Relaxed crystal structures

AgReO3 (F-43m), relaxed in r2SCAN:
{"group": "F-43m", "cell": {"a": 10.273}, "sites": [["Ag", "16e", 0.095, 0.095, 0.095], ["Re", "16e", 0.6251, 0.6251, 0.6251], ["O", "24f", 0.3133, 0, 0], ["O", "24g", 0.5614, 0.25, 0.25]]}

AgOsO3 (F-43m), relaxed in r2SCAN:
{"group": "F-43m", "cell": {"a": 10.176}, "sites": [["Ag", "16e", 0.1014, 0.1014, 0.1014], ["Os", "16e", 0.6254, 0.6254, 0.6254], ["O", "24f", 0.3055, 0, 0], ["O", "24g", 0.5564, 0.25, 0.25]]}

Ag5Nb4O12 (C2/m), relaxed in r2SCAN:
{"group": "C2/m", "cell": {"a": 9.789, "b": 8.565, "c": 7.407, "beta": 90.31}, "sites": [["Ag", "4g", 0, 0.1686, 0], ["Ag", "4i", 0.7807, 0, 0.1945], ["Ag", "2b", 0, 0.5, 0], ["Nb", "4h", 0, 0.2049, 0.5], ["Nb", "4i", 0.757, 0, 0.6894], ["O", "4i", 0.8705, 0, 0.4497], ["O", "4i", 0.704, 0, 0.9331], ["O", "8j", 0.9084, 0.1665, 0.7342], ["O", "8j", 0.8691, 0.3422, 0.4028]]}

AgMoO3 (R-3c), relaxed in r2SCAN:
{"group": "R-3c", "cell": {"a": 5.464, "c": 13.502}, "sites": [["Ag", "6a", 0, 0, 0.25], ["Mo", "6b", 0, 0, 0], ["O", "18e", 0.5396, 0, 0.25]]}

AgTcO3 (F-43m), relaxed in r2SCAN:
{"group": "F-43m", "cell": {"a": 10.163}, "sites": [["Ag", "16e", 0.1022, 0.1022, 0.1022], ["Tc", "16e", 0.6256, 0.6256, 0.6256], ["O", "24f", 0.3048, 0, 0], ["O", "24g", 0.5563, 0.25, 0.25]]}
